Relaxed structures from a DFT study of these cases:
- a single Ru adatom on bare wurtzite ZnO(10-10)
- a 2-atom Ru cluster on bare wurtzite ZnO(10-10)
- a 3-atom Ru cluster on bare wurtzite ZnO(10-10)
- a 4-atom Ru cluster on bare wurtzite ZnO(10-10)
- a 5-atom Ru cluster on bare wurtzite ZnO(10-10)
- a 6-atom Ru cluster on bare wurtzite ZnO(10-10)

They can include metastable forms and reference structures, such as a clean host or a free molecule. Learned potentials proposed many of the starting structures, and made any amorphous part.

A slab (O64Ru5Zn64), relaxed in r2SCAN+rVV10 with the first 64 atoms held:
133
Lattice="12.9027 0 0 0 10.3924 0 0 0 27.8" pbc="T T F"
O 1.607 1.972 2
O 4.833 1.972 2
O 8.059 1.972 2
O 11.284 1.972 2
O 1.607 7.168 2
O 4.833 7.168 2
O 8.059 7.168 2
O 11.284 7.168 2
Zn 1.607 0.163 2.344
Zn 4.833 0.163 2.344
Zn 8.059 0.163 2.344
Zn 11.284 0.163 2.344
Zn 1.607 5.359 2.344
Zn 4.833 5.359 2.344
Zn 8.059 5.359 2.344
Zn 11.284 5.359 2.344
Zn 3.22 2.578 2.815
Zn 6.446 2.578 2.815
Zn 9.671 2.578 2.815
Zn 12.897 2.578 2.815
Zn 3.22 7.774 2.815
Zn 6.446 7.774 2.815
Zn 9.671 7.774 2.815
Zn 12.897 7.774 2.815
O 3.22 4.541 2.964
O 6.446 4.541 2.964
O 9.671 4.541 2.964
O 12.897 4.541 2.964
O 3.22 9.737 2.964
O 6.446 9.737 2.964
O 9.671 9.737 2.964
O 12.897 9.737 2.964
O 3.22 1.941 4.765
O 6.446 1.941 4.765
O 9.671 1.941 4.765
O 12.897 1.941 4.765
O 3.22 7.137 4.765
O 6.446 7.137 4.765
O 9.671 7.137 4.765
O 12.897 7.137 4.765
Zn 3.22 5.179 4.878
Zn 6.446 5.179 4.878
Zn 9.671 5.179 4.878
Zn 12.897 5.179 4.878
Zn 3.22 10.376 4.878
Zn 6.446 10.376 4.878
Zn 9.671 10.376 4.878
Zn 12.897 10.376 4.878
Zn 1.607 2.556 5.675
Zn 4.833 2.556 5.675
Zn 8.059 2.556 5.675
Zn 11.284 2.556 5.675
Zn 1.607 7.752 5.675
Zn 4.833 7.752 5.675
Zn 8.059 7.752 5.675
Zn 11.284 7.752 5.675
O 1.607 4.53 5.758
O 4.833 4.53 5.758
O 8.059 4.53 5.758
O 11.284 4.53 5.758
O 1.607 9.726 5.758
O 4.833 9.726 5.758
O 8.059 9.726 5.758
O 11.284 9.726 5.758
O 1.592 1.94 7.55
O 4.848 1.94 7.55
O 8.041 1.956 7.591
O 11.302 1.956 7.591
Zn 1.569 5.175 7.597
Zn 4.87 5.175 7.597
Zn 8.082 5.173 7.623
Zn 11.261 5.173 7.623
O 1.609 7.137 7.561
O 4.831 7.137 7.561
O 8.036 7.148 7.584
O 11.307 7.148 7.584
Zn 1.596 10.364 7.631
Zn 4.844 10.364 7.631
Zn 8.059 10.366 7.642
Zn 11.283 10.366 7.642
O 3.22 4.502 8.4
Zn 9.671 7.779 8.45
Zn 3.22 2.533 8.456
Zn 0.033 2.553 8.529
Zn 6.407 2.553 8.529
Zn 9.671 2.593 8.454
O 6.466 4.528 8.52
O 12.877 4.528 8.52
Zn 0.038 7.804 8.502
Zn 3.22 7.812 8.472
Zn 6.402 7.804 8.502
O 3.22 9.753 8.502
O 9.671 4.559 8.586
O 9.671 9.742 8.556
O 6.45 9.76 8.561
O 12.893 9.76 8.561
Zn 3.22 5.282 10.147
O 3.22 1.851 10.277
O 3.22 7.176 10.326
O 9.671 1.971 10.384
Zn 6.591 5.236 10.355
Zn 12.751 5.237 10.355
O 9.671 7.134 10.382
O 0.04 7.166 10.406
O 6.399 7.166 10.406
O 0.081 1.938 10.457
O 6.359 1.938 10.456
Zn 9.671 5.161 10.548
Zn 3.22 10.241 10.454
Zn 0.035 10.325 10.515
Zn 6.405 10.325 10.516
Zn 9.671 10.386 10.496
Zn 8.012 2.713 10.999
Zn 11.331 2.713 10.999
O 1.573 4.497 11
O 4.867 4.496 11
Zn 8.039 7.974 10.963
Zn 11.303 7.974 10.963
O 1.621 9.702 11.341
O 4.819 9.702 11.341
O 8.059 9.784 11.321
O 11.284 9.784 11.321
Zn 1.736 2.409 11.387
Zn 4.704 2.409 11.386
O 8.044 4.539 11.357
O 11.299 4.539 11.358
Zn 1.677 7.801 11.458
Zn 4.763 7.8 11.459
Ru 2.05 4.756 12.811
Ru 4.392 4.754 12.811
Ru 3.22 2.904 13.658
Ru 2.084 6.76 13.799
Ru 4.352 6.758 13.798

A slab (O64Ru5Zn64, net moment 0.4 μB), relaxed in r2SCAN+rVV10 with the first 64 atoms held:
133
Lattice="12.9027 0 0 0 10.3924 0 0 0 27.8" pbc="T T F"
O 1.607 1.972 2
O 4.833 1.972 2
O 8.059 1.972 2
O 11.284 1.972 2
O 1.607 7.168 2
O 4.833 7.168 2
O 8.059 7.168 2
O 11.284 7.168 2
Zn 1.607 0.163 2.344
Zn 4.833 0.163 2.344
Zn 8.059 0.163 2.344
Zn 11.284 0.163 2.344
Zn 1.607 5.359 2.344
Zn 4.833 5.359 2.344
Zn 8.059 5.359 2.344
Zn 11.284 5.359 2.344
Zn 3.22 2.578 2.815
Zn 6.446 2.578 2.815
Zn 9.671 2.578 2.815
Zn 12.897 2.578 2.815
Zn 3.22 7.774 2.815
Zn 6.446 7.774 2.815
Zn 9.671 7.774 2.815
Zn 12.897 7.774 2.815
O 3.22 4.541 2.964
O 6.446 4.541 2.964
O 9.671 4.541 2.964
O 12.897 4.541 2.964
O 3.22 9.737 2.964
O 6.446 9.737 2.964
O 9.671 9.737 2.964
O 12.897 9.737 2.964
O 3.22 1.941 4.765
O 6.446 1.941 4.765
O 9.671 1.941 4.765
O 12.897 1.941 4.765
O 3.22 7.137 4.765
O 6.446 7.137 4.765
O 9.671 7.137 4.765
O 12.897 7.137 4.765
Zn 3.22 5.179 4.878
Zn 6.446 5.179 4.878
Zn 9.671 5.179 4.878
Zn 12.897 5.179 4.878
Zn 3.22 10.376 4.878
Zn 6.446 10.376 4.878
Zn 9.671 10.376 4.878
Zn 12.897 10.376 4.878
Zn 1.607 2.556 5.675
Zn 4.833 2.556 5.675
Zn 8.059 2.556 5.675
Zn 11.284 2.556 5.675
Zn 1.607 7.752 5.675
Zn 4.833 7.752 5.675
Zn 8.059 7.752 5.675
Zn 11.284 7.752 5.675
O 1.607 4.53 5.758
O 4.833 4.53 5.758
O 8.059 4.53 5.758
O 11.284 4.53 5.758
O 1.607 9.726 5.758
O 4.833 9.726 5.758
O 8.059 9.726 5.758
O 11.284 9.726 5.758
O 1.631 7.113 7.522
O 11.26 7.113 7.522
O 1.603 1.948 7.579
O 4.828 1.926 7.578
O 8.063 1.926 7.578
O 11.289 1.948 7.579
Zn 1.593 5.144 7.636
Zn 4.83 5.139 7.643
Zn 8.062 5.139 7.643
Zn 11.299 5.144 7.636
O 4.847 7.112 7.551
O 8.045 7.112 7.551
Zn 4.839 10.341 7.647
Zn 8.053 10.341 7.647
Zn 1.618 10.375 7.626
Zn 11.273 10.375 7.626
Zn 12.897 7.886 8.236
Zn 3.232 7.801 8.383
Zn 9.659 7.801 8.383
Zn 12.897 2.521 8.501
Zn 3.22 2.552 8.472
Zn 6.446 2.576 8.453
Zn 9.671 2.552 8.473
Zn 6.446 7.746 8.459
O 3.198 4.516 8.584
O 6.446 4.536 8.586
O 9.693 4.516 8.584
O 12.897 4.488 8.614
O 6.446 9.713 8.581
O 3.203 9.758 8.599
O 9.689 9.758 8.599
O 12.897 9.824 8.607
O 12.897 7.154 10.012
O 3.285 7.125 10.25
O 9.607 7.126 10.251
O 3.169 1.937 10.426
O 6.446 1.917 10.373
O 9.722 1.937 10.426
Zn 12.897 5.25 10.43
O 6.446 7.117 10.39
O 12.897 1.954 10.492
Zn 3.298 5.183 10.458
Zn 6.446 5.151 10.54
Zn 9.593 5.184 10.459
Zn 3.191 10.342 10.538
Zn 6.446 10.345 10.522
Zn 9.701 10.343 10.538
Zn 12.897 10.332 10.552
Zn 1.592 7.705 10.945
Zn 11.299 7.706 10.946
Zn 4.833 2.709 11.011
Zn 8.058 2.709 11.011
Zn 4.836 7.962 10.985
Zn 8.055 7.962 10.985
Zn 1.609 2.796 11.084
Zn 11.283 2.796 11.084
O 4.827 4.524 11.37
O 8.065 4.524 11.37
O 4.815 9.769 11.363
O 8.076 9.769 11.363
O 1.632 4.654 11.484
O 11.26 4.654 11.484
O 1.6 9.669 11.482
O 11.291 9.67 11.482
Ru 1.145 6.101 12.971
Ru 11.746 6.101 12.971
Ru 1.112 8.478 13.223
Ru 11.78 8.479 13.224
Ru 12.896 7.022 14.96

A slab (O64Ru5Zn64, net moment 2 μB), relaxed in PBEsol with the first 64 atoms held:
133
Lattice="12.9027 0 0 0 10.3924 0 0 0 27.8" pbc="T T F"
O 1.607 1.972 2
O 4.833 1.972 2
O 8.059 1.972 2
O 11.284 1.972 2
O 1.607 7.168 2
O 4.833 7.168 2
O 8.059 7.168 2
O 11.284 7.168 2
Zn 1.607 0.163 2.344
Zn 4.833 0.163 2.344
Zn 8.059 0.163 2.344
Zn 11.284 0.163 2.344
Zn 1.607 5.359 2.344
Zn 4.833 5.359 2.344
Zn 8.059 5.359 2.344
Zn 11.284 5.359 2.344
Zn 3.22 2.578 2.815
Zn 6.446 2.578 2.815
Zn 9.671 2.578 2.815
Zn 12.897 2.578 2.815
Zn 3.22 7.774 2.815
Zn 6.446 7.774 2.815
Zn 9.671 7.774 2.815
Zn 12.897 7.774 2.815
O 3.22 4.541 2.964
O 6.446 4.541 2.964
O 9.671 4.541 2.964
O 12.897 4.541 2.964
O 3.22 9.737 2.964
O 6.446 9.737 2.964
O 9.671 9.737 2.964
O 12.897 9.737 2.964
O 3.22 1.941 4.765
O 6.446 1.941 4.765
O 9.671 1.941 4.765
O 12.897 1.941 4.765
O 3.22 7.137 4.765
O 6.446 7.137 4.765
O 9.671 7.137 4.765
O 12.897 7.137 4.765
Zn 3.22 5.179 4.878
Zn 6.446 5.179 4.878
Zn 9.671 5.179 4.878
Zn 12.897 5.179 4.878
Zn 3.22 10.376 4.878
Zn 6.446 10.376 4.878
Zn 9.671 10.376 4.878
Zn 12.897 10.376 4.878
Zn 1.607 2.556 5.675
Zn 4.833 2.556 5.675
Zn 8.059 2.556 5.675
Zn 11.284 2.556 5.675
Zn 1.607 7.752 5.675
Zn 4.833 7.752 5.675
Zn 8.059 7.752 5.675
Zn 11.284 7.752 5.675
O 1.607 4.53 5.758
O 4.833 4.53 5.758
O 8.059 4.53 5.758
O 11.284 4.53 5.758
O 1.607 9.726 5.758
O 4.833 9.726 5.758
O 8.059 9.726 5.758
O 11.284 9.726 5.758
O 1.594 1.942 7.556
O 4.846 1.942 7.556
O 8.039 1.955 7.595
O 11.303 1.955 7.595
Zn 1.572 5.175 7.603
Zn 4.868 5.175 7.603
Zn 8.082 5.173 7.627
Zn 11.261 5.173 7.627
O 1.609 7.138 7.566
O 4.831 7.138 7.566
O 8.036 7.149 7.587
O 11.307 7.149 7.587
Zn 1.597 10.364 7.636
Zn 4.843 10.364 7.636
Zn 8.059 10.365 7.646
Zn 11.284 10.365 7.646
O 3.22 4.503 8.419
Zn 3.22 2.53 8.475
Zn 0.033 2.551 8.54
Zn 6.407 2.551 8.54
Zn 9.671 2.591 8.461
O 6.465 4.529 8.528
O 12.878 4.529 8.528
Zn 0.037 7.804 8.51
Zn 3.22 7.813 8.483
Zn 6.403 7.804 8.51
Zn 9.671 7.78 8.456
O 3.22 9.755 8.515
O 9.671 4.558 8.591
O 9.671 9.744 8.565
O 6.449 9.762 8.571
O 12.894 9.762 8.571
Zn 3.22 5.29 10.167
O 3.22 1.847 10.299
O 3.22 7.182 10.34
O 9.671 1.966 10.394
Zn 6.608 5.241 10.363
Zn 12.734 5.241 10.363
O 9.671 7.132 10.391
O 0.039 7.167 10.419
O 6.401 7.167 10.419
O 0.084 1.935 10.474
O 6.356 1.935 10.474
Zn 3.22 10.236 10.474
Zn 0.035 10.322 10.532
Zn 6.405 10.322 10.532
Zn 9.671 10.383 10.512
Zn 9.671 5.16 10.557
Zn 8.012 2.722 10.993
Zn 11.331 2.722 10.993
O 1.557 4.508 11.016
O 4.883 4.508 11.016
Zn 8.042 7.987 10.957
Zn 11.3 7.987 10.957
O 8.059 9.79 11.346
O 11.283 9.79 11.346
Zn 1.736 2.411 11.416
Zn 4.704 2.411 11.415
O 8.05 4.542 11.379
O 11.293 4.542 11.379
O 1.62 9.702 11.363
O 4.82 9.701 11.363
Zn 1.675 7.8 11.481
Zn 4.765 7.799 11.481
Ru 2.051 4.76 12.813
Ru 4.39 4.759 12.813
Ru 3.22 2.927 13.637
Ru 2.083 6.749 13.801
Ru 4.356 6.748 13.801

A slab (O64Ru5Zn64, net moment 2 μB), relaxed in rev-vdW-DF2 with the first 64 atoms held:
133
Lattice="12.9027 0 0 0 10.3924 0 0 0 27.8" pbc="T T F"
O 1.607 1.972 2
O 4.833 1.972 2
O 8.059 1.972 2
O 11.284 1.972 2
O 1.607 7.168 2
O 4.833 7.168 2
O 8.059 7.168 2
O 11.284 7.168 2
Zn 1.607 0.163 2.344
Zn 4.833 0.163 2.344
Zn 8.059 0.163 2.344
Zn 11.284 0.163 2.344
Zn 1.607 5.359 2.344
Zn 4.833 5.359 2.344
Zn 8.059 5.359 2.344
Zn 11.284 5.359 2.344
Zn 3.22 2.578 2.815
Zn 6.446 2.578 2.815
Zn 9.671 2.578 2.815
Zn 12.897 2.578 2.815
Zn 3.22 7.774 2.815
Zn 6.446 7.774 2.815
Zn 9.671 7.774 2.815
Zn 12.897 7.774 2.815
O 3.22 4.541 2.964
O 6.446 4.541 2.964
O 9.671 4.541 2.964
O 12.897 4.541 2.964
O 3.22 9.737 2.964
O 6.446 9.737 2.964
O 9.671 9.737 2.964
O 12.897 9.737 2.964
O 3.22 1.941 4.765
O 6.446 1.941 4.765
O 9.671 1.941 4.765
O 12.897 1.941 4.765
O 3.22 7.137 4.765
O 6.446 7.137 4.765
O 9.671 7.137 4.765
O 12.897 7.137 4.765
Zn 3.22 5.179 4.878
Zn 6.446 5.179 4.878
Zn 9.671 5.179 4.878
Zn 12.897 5.179 4.878
Zn 3.22 10.376 4.878
Zn 6.446 10.376 4.878
Zn 9.671 10.376 4.878
Zn 12.897 10.376 4.878
Zn 1.607 2.556 5.675
Zn 4.833 2.556 5.675
Zn 8.059 2.556 5.675
Zn 11.284 2.556 5.675
Zn 1.607 7.752 5.675
Zn 4.833 7.752 5.675
Zn 8.059 7.752 5.675
Zn 11.284 7.752 5.675
O 1.607 4.53 5.758
O 4.833 4.53 5.758
O 8.059 4.53 5.758
O 11.284 4.53 5.758
O 1.607 9.726 5.758
O 4.833 9.726 5.758
O 8.059 9.726 5.758
O 11.284 9.726 5.758
O 1.594 1.941 7.576
O 4.846 1.941 7.576
O 8.041 1.956 7.616
O 11.302 1.956 7.616
Zn 1.571 5.165 7.625
Zn 4.869 5.165 7.625
O 1.609 7.14 7.588
O 4.831 7.14 7.588
O 8.037 7.147 7.609
O 11.306 7.147 7.609
Zn 8.082 5.16 7.655
Zn 11.261 5.16 7.655
Zn 1.596 10.352 7.659
Zn 4.844 10.352 7.659
Zn 8.06 10.355 7.671
Zn 11.282 10.355 7.671
Zn 3.22 2.515 8.532
Zn 9.671 2.579 8.522
O 3.22 4.501 8.471
Zn 3.22 7.793 8.548
Zn 9.671 7.765 8.517
Zn 0.034 2.537 8.594
Zn 6.406 2.537 8.594
O 6.462 4.528 8.59
O 12.88 4.528 8.59
Zn 0.035 7.788 8.568
Zn 6.405 7.788 8.568
O 3.22 9.75 8.569
O 9.671 9.743 8.627
O 6.45 9.76 8.628
O 12.893 9.76 8.628
O 9.671 4.559 8.657
Zn 3.22 5.268 10.239
O 3.22 1.853 10.375
Zn 6.593 5.221 10.445
Zn 12.75 5.221 10.445
O 3.22 7.175 10.428
O 0.082 1.934 10.543
O 6.358 1.934 10.543
O 9.671 1.967 10.472
O 9.671 7.129 10.469
O 0.044 7.162 10.494
O 6.396 7.162 10.494
Zn 3.22 10.228 10.538
Zn 9.671 5.148 10.648
Zn 0.032 10.31 10.605
Zn 6.408 10.31 10.605
Zn 9.671 10.371 10.592
Zn 8.011 2.703 11.14
Zn 11.332 2.703 11.14
O 1.578 4.502 11.148
O 4.862 4.502 11.149
Zn 8.038 7.961 11.106
Zn 11.305 7.961 11.106
Zn 1.733 2.376 11.533
Zn 4.707 2.376 11.533
O 8.039 4.543 11.5
O 11.303 4.543 11.5
O 1.622 9.713 11.474
O 4.818 9.713 11.473
O 8.059 9.784 11.464
O 11.284 9.784 11.465
Zn 1.673 7.795 11.6
Zn 4.767 7.795 11.6
Ru 2.042 4.741 12.969
Ru 4.397 4.741 12.969
Ru 3.22 2.88 13.783
Ru 2.073 6.752 13.951
Ru 4.367 6.752 13.952

A slab (O64Ru5Zn64, net moment 0.7 μB), relaxed in PBEsol with the first 64 atoms held:
133
Lattice="12.9027 0 0 0 10.3924 0 0 0 27.8" pbc="T T F"
O 1.607 1.972 2
O 4.833 1.972 2
O 8.059 1.972 2
O 11.284 1.972 2
O 1.607 7.168 2
O 4.833 7.168 2
O 8.059 7.168 2
O 11.284 7.168 2
Zn 1.607 0.163 2.344
Zn 4.833 0.163 2.344
Zn 8.059 0.163 2.344
Zn 11.284 0.163 2.344
Zn 1.607 5.359 2.344
Zn 4.833 5.359 2.344
Zn 8.059 5.359 2.344
Zn 11.284 5.359 2.344
Zn 3.22 2.578 2.815
Zn 6.446 2.578 2.815
Zn 9.671 2.578 2.815
Zn 12.897 2.578 2.815
Zn 3.22 7.774 2.815
Zn 6.446 7.774 2.815
Zn 9.671 7.774 2.815
Zn 12.897 7.774 2.815
O 3.22 4.541 2.964
O 6.446 4.541 2.964
O 9.671 4.541 2.964
O 12.897 4.541 2.964
O 3.22 9.737 2.964
O 6.446 9.737 2.964
O 9.671 9.737 2.964
O 12.897 9.737 2.964
O 3.22 1.941 4.765
O 6.446 1.941 4.765
O 9.671 1.941 4.765
O 12.897 1.941 4.765
O 3.22 7.137 4.765
O 6.446 7.137 4.765
O 9.671 7.137 4.765
O 12.897 7.137 4.765
Zn 3.22 5.179 4.878
Zn 6.446 5.179 4.878
Zn 9.671 5.179 4.878
Zn 12.897 5.179 4.878
Zn 3.22 10.376 4.878
Zn 6.446 10.376 4.878
Zn 9.671 10.376 4.878
Zn 12.897 10.376 4.878
Zn 1.607 2.556 5.675
Zn 4.833 2.556 5.675
Zn 8.059 2.556 5.675
Zn 11.284 2.556 5.675
Zn 1.607 7.752 5.675
Zn 4.833 7.752 5.675
Zn 8.059 7.752 5.675
Zn 11.284 7.752 5.675
O 1.607 4.53 5.758
O 4.833 4.53 5.758
O 8.059 4.53 5.758
O 11.284 4.53 5.758
O 1.607 9.726 5.758
O 4.833 9.726 5.758
O 8.059 9.726 5.758
O 11.284 9.726 5.758
O 1.634 7.112 7.525
O 11.257 7.112 7.525
O 1.602 1.949 7.585
O 4.827 1.926 7.583
O 8.064 1.926 7.583
O 11.289 1.949 7.585
Zn 1.592 5.142 7.64
Zn 4.83 5.136 7.646
Zn 8.061 5.136 7.647
Zn 11.299 5.142 7.64
O 4.846 7.111 7.555
O 8.045 7.111 7.555
Zn 1.619 10.374 7.631
Zn 11.273 10.374 7.631
Zn 4.837 10.339 7.652
Zn 8.055 10.339 7.652
Zn 12.897 7.89 8.229
Zn 3.233 7.801 8.391
Zn 9.658 7.801 8.391
Zn 12.897 2.522 8.513
Zn 3.219 2.551 8.482
Zn 6.446 2.573 8.46
Zn 9.672 2.551 8.482
Zn 6.446 7.748 8.462
O 3.197 4.518 8.597
O 6.446 4.534 8.597
O 9.694 4.518 8.598
O 12.897 4.49 8.631
O 6.446 9.716 8.592
O 3.201 9.759 8.616
O 9.69 9.759 8.616
O 12.897 9.825 8.624
O 12.897 7.154 10.006
O 3.283 7.123 10.268
O 9.609 7.123 10.268
O 3.17 1.935 10.444
O 6.446 1.914 10.388
O 9.721 1.935 10.444
Zn 12.897 5.252 10.45
O 6.446 7.111 10.397
O 12.897 1.948 10.514
Zn 3.302 5.18 10.473
Zn 9.589 5.18 10.474
Zn 6.446 10.344 10.539
Zn 6.446 5.147 10.554
Zn 3.193 10.342 10.56
Zn 9.698 10.342 10.56
Zn 12.897 10.326 10.574
Zn 1.586 7.722 10.933
Zn 11.306 7.722 10.933
Zn 4.835 2.724 11.006
Zn 8.056 2.724 11.006
Zn 4.841 7.976 10.973
Zn 8.05 7.976 10.973
Zn 1.609 2.805 11.085
Zn 11.283 2.805 11.086
O 4.828 4.532 11.399
O 8.063 4.532 11.399
O 4.817 9.773 11.391
O 8.074 9.773 11.392
O 1.636 4.655 11.526
O 11.255 4.655 11.526
O 1.601 9.666 11.519
O 11.29 9.666 11.519
Ru 1.118 6.119 12.971
Ru 11.774 6.119 12.971
Ru 1.102 8.435 13.235
Ru 11.79 8.434 13.235
Ru 12.897 7.037 14.955

A slab (O64Ru5Zn64, net moment 1.2 μB), relaxed in rev-vdW-DF2 with the first 64 atoms held:
133
Lattice="12.9027 0 0 0 10.3924 0 0 0 27.8" pbc="T T F"
O 1.607 1.972 2
O 4.833 1.972 2
O 8.059 1.972 2
O 11.284 1.972 2
O 1.607 7.168 2
O 4.833 7.168 2
O 8.059 7.168 2
O 11.284 7.168 2
Zn 1.607 0.163 2.344
Zn 4.833 0.163 2.344
Zn 8.059 0.163 2.344
Zn 11.284 0.163 2.344
Zn 1.607 5.359 2.344
Zn 4.833 5.359 2.344
Zn 8.059 5.359 2.344
Zn 11.284 5.359 2.344
Zn 3.22 2.578 2.815
Zn 6.446 2.578 2.815
Zn 9.671 2.578 2.815
Zn 12.897 2.578 2.815
Zn 3.22 7.774 2.815
Zn 6.446 7.774 2.815
Zn 9.671 7.774 2.815
Zn 12.897 7.774 2.815
O 3.22 4.541 2.964
O 6.446 4.541 2.964
O 9.671 4.541 2.964
O 12.897 4.541 2.964
O 3.22 9.737 2.964
O 6.446 9.737 2.964
O 9.671 9.737 2.964
O 12.897 9.737 2.964
O 3.22 1.941 4.765
O 6.446 1.941 4.765
O 9.671 1.941 4.765
O 12.897 1.941 4.765
O 3.22 7.137 4.765
O 6.446 7.137 4.765
O 9.671 7.137 4.765
O 12.897 7.137 4.765
Zn 3.22 5.179 4.878
Zn 6.446 5.179 4.878
Zn 9.671 5.179 4.878
Zn 12.897 5.179 4.878
Zn 3.22 10.376 4.878
Zn 6.446 10.376 4.878
Zn 9.671 10.376 4.878
Zn 12.897 10.376 4.878
Zn 1.607 2.556 5.675
Zn 4.833 2.556 5.675
Zn 8.059 2.556 5.675
Zn 11.284 2.556 5.675
Zn 1.607 7.752 5.675
Zn 4.833 7.752 5.675
Zn 8.059 7.752 5.675
Zn 11.284 7.752 5.675
O 1.607 4.53 5.758
O 4.833 4.53 5.758
O 8.059 4.53 5.758
O 11.284 4.53 5.758
O 1.607 9.726 5.758
O 4.833 9.726 5.758
O 8.059 9.726 5.758
O 11.284 9.726 5.758
O 1.633 7.115 7.547
O 11.258 7.115 7.547
O 1.604 1.948 7.605
O 4.829 1.929 7.605
O 8.063 1.929 7.605
O 11.288 1.948 7.605
O 4.847 7.114 7.577
O 8.044 7.114 7.577
Zn 1.597 5.133 7.663
Zn 4.833 5.129 7.672
Zn 8.059 5.129 7.672
Zn 11.294 5.133 7.663
Zn 4.838 10.331 7.678
Zn 8.053 10.331 7.678
Zn 1.619 10.362 7.658
Zn 11.272 10.362 7.658
Zn 12.897 7.865 8.309
Zn 3.22 2.537 8.542
Zn 9.672 2.537 8.543
Zn 6.446 2.561 8.524
Zn 6.446 7.736 8.527
Zn 3.234 7.786 8.455
Zn 9.658 7.786 8.455
Zn 12.897 2.505 8.567
O 3.2 4.517 8.651
O 6.446 4.536 8.659
O 9.691 4.517 8.652
O 12.897 4.486 8.666
O 6.446 9.717 8.651
O 3.204 9.758 8.672
O 9.688 9.758 8.672
O 12.897 9.819 8.678
O 12.897 7.14 10.106
O 3.277 7.119 10.345
O 9.614 7.119 10.346
O 3.172 1.934 10.518
O 6.446 1.913 10.468
O 9.719 1.934 10.518
Zn 3.295 5.162 10.548
Zn 9.597 5.162 10.548
Zn 12.897 5.217 10.505
O 6.446 7.111 10.477
O 12.897 1.948 10.583
Zn 6.446 5.136 10.637
Zn 3.194 10.329 10.639
Zn 6.446 10.329 10.618
Zn 9.697 10.33 10.639
Zn 12.897 10.318 10.648
Zn 1.584 7.711 11.067
Zn 11.307 7.711 11.066
Zn 4.834 7.943 11.131
Zn 8.057 7.943 11.131
Zn 4.836 2.7 11.165
Zn 8.055 2.7 11.165
Zn 1.61 2.772 11.243
Zn 11.281 2.773 11.243
O 4.822 4.532 11.514
O 8.069 4.532 11.514
O 4.816 9.764 11.508
O 8.075 9.764 11.508
O 1.619 4.652 11.624
O 11.272 4.652 11.625
O 1.599 9.67 11.623
O 11.293 9.67 11.623
Ru 1.124 6.106 13.127
Ru 11.768 6.107 13.128
Ru 1.111 8.439 13.392
Ru 11.78 8.439 13.391
Ru 12.898 7.043 15.133

A slab (O64Ru6Zn64), relaxed in r2SCAN+rVV10 with the first 64 atoms held:
134
Lattice="12.9027 0 0 0 10.3924 0 0 0 27.8" pbc="T T F"
O 1.607 1.972 2
O 4.833 1.972 2
O 8.059 1.972 2
O 11.284 1.972 2
O 1.607 7.168 2
O 4.833 7.168 2
O 8.059 7.168 2
O 11.284 7.168 2
Zn 1.607 0.163 2.344
Zn 4.833 0.163 2.344
Zn 8.059 0.163 2.344
Zn 11.284 0.163 2.344
Zn 1.607 5.359 2.344
Zn 4.833 5.359 2.344
Zn 8.059 5.359 2.344
Zn 11.284 5.359 2.344
Zn 3.22 2.578 2.815
Zn 6.446 2.578 2.815
Zn 9.671 2.578 2.815
Zn 12.897 2.578 2.815
Zn 3.22 7.774 2.815
Zn 6.446 7.774 2.815
Zn 9.671 7.774 2.815
Zn 12.897 7.774 2.815
O 3.22 4.541 2.964
O 6.446 4.541 2.964
O 9.671 4.541 2.964
O 12.897 4.541 2.964
O 3.22 9.737 2.964
O 6.446 9.737 2.964
O 9.671 9.737 2.964
O 12.897 9.737 2.964
O 3.22 1.941 4.765
O 6.446 1.941 4.765
O 9.671 1.941 4.765
O 12.897 1.941 4.765
O 3.22 7.137 4.765
O 6.446 7.137 4.765
O 9.671 7.137 4.765
O 12.897 7.137 4.765
Zn 3.22 5.179 4.878
Zn 6.446 5.179 4.878
Zn 9.671 5.179 4.878
Zn 12.897 5.179 4.878
Zn 3.22 10.376 4.878
Zn 6.446 10.376 4.878
Zn 9.671 10.376 4.878
Zn 12.897 10.376 4.878
Zn 1.607 2.556 5.675
Zn 4.833 2.556 5.675
Zn 8.059 2.556 5.675
Zn 11.284 2.556 5.675
Zn 1.607 7.752 5.675
Zn 4.833 7.752 5.675
Zn 8.059 7.752 5.675
Zn 11.284 7.752 5.675
O 1.607 4.53 5.758
O 4.833 4.53 5.758
O 8.059 4.53 5.758
O 11.284 4.53 5.758
O 1.607 9.726 5.758
O 4.833 9.726 5.758
O 8.059 9.726 5.758
O 11.284 9.726 5.758
O 4.837 1.946 7.559
O 8.055 1.946 7.559
O 1.625 1.953 7.582
O 11.267 1.953 7.582
Zn 1.585 5.173 7.626
Zn 4.796 5.176 7.595
Zn 8.095 5.176 7.595
Zn 11.306 5.173 7.626
O 1.629 7.147 7.583
O 4.842 7.139 7.563
O 8.05 7.139 7.563
O 11.263 7.147 7.583
Zn 1.605 10.365 7.64
Zn 4.822 10.371 7.63
Zn 8.07 10.371 7.63
Zn 11.286 10.365 7.64
Zn 12.897 2.587 8.445
O 6.446 4.494 8.386
Zn 12.897 7.779 8.449
Zn 6.446 2.526 8.527
Zn 3.263 2.563 8.506
Zn 9.629 2.562 8.507
O 3.202 4.537 8.525
O 9.689 4.537 8.525
Zn 3.265 7.793 8.501
Zn 6.446 7.832 8.477
Zn 9.626 7.793 8.502
O 3.216 9.75 8.549
O 6.446 9.774 8.516
O 9.676 9.75 8.549
O 12.897 4.553 8.584
O 12.897 9.742 8.558
Zn 6.446 5.307 10.108
O 6.446 7.199 10.332
O 3.277 1.925 10.409
O 6.446 1.884 10.373
O 9.615 1.925 10.409
O 12.897 1.962 10.374
Zn 3.103 5.229 10.373
Zn 9.788 5.229 10.373
O 12.897 7.13 10.38
O 3.271 7.165 10.408
O 9.62 7.165 10.408
Zn 12.897 5.159 10.543
Zn 3.241 10.314 10.494
Zn 6.446 10.258 10.469
Zn 9.65 10.314 10.494
Zn 12.897 10.379 10.5
Zn 1.648 2.721 10.976
Zn 11.244 2.721 10.976
O 4.844 4.517 11.005
O 8.048 4.516 11.005
Zn 1.628 7.96 10.966
Zn 11.264 7.96 10.966
O 4.835 9.722 11.336
O 8.056 9.721 11.336
O 1.603 9.771 11.329
O 11.288 9.771 11.33
Zn 4.886 2.302 11.45
Zn 8.006 2.303 11.45
O 1.626 4.541 11.353
O 11.266 4.541 11.354
Zn 4.899 7.818 11.467
Zn 7.992 7.817 11.466
Ru 5.309 4.784 12.813
Ru 7.583 4.784 12.813
Ru 5.308 6.797 13.815
Ru 7.582 6.797 13.814
Ru 5.31 2.825 13.937
Ru 7.581 2.825 13.937
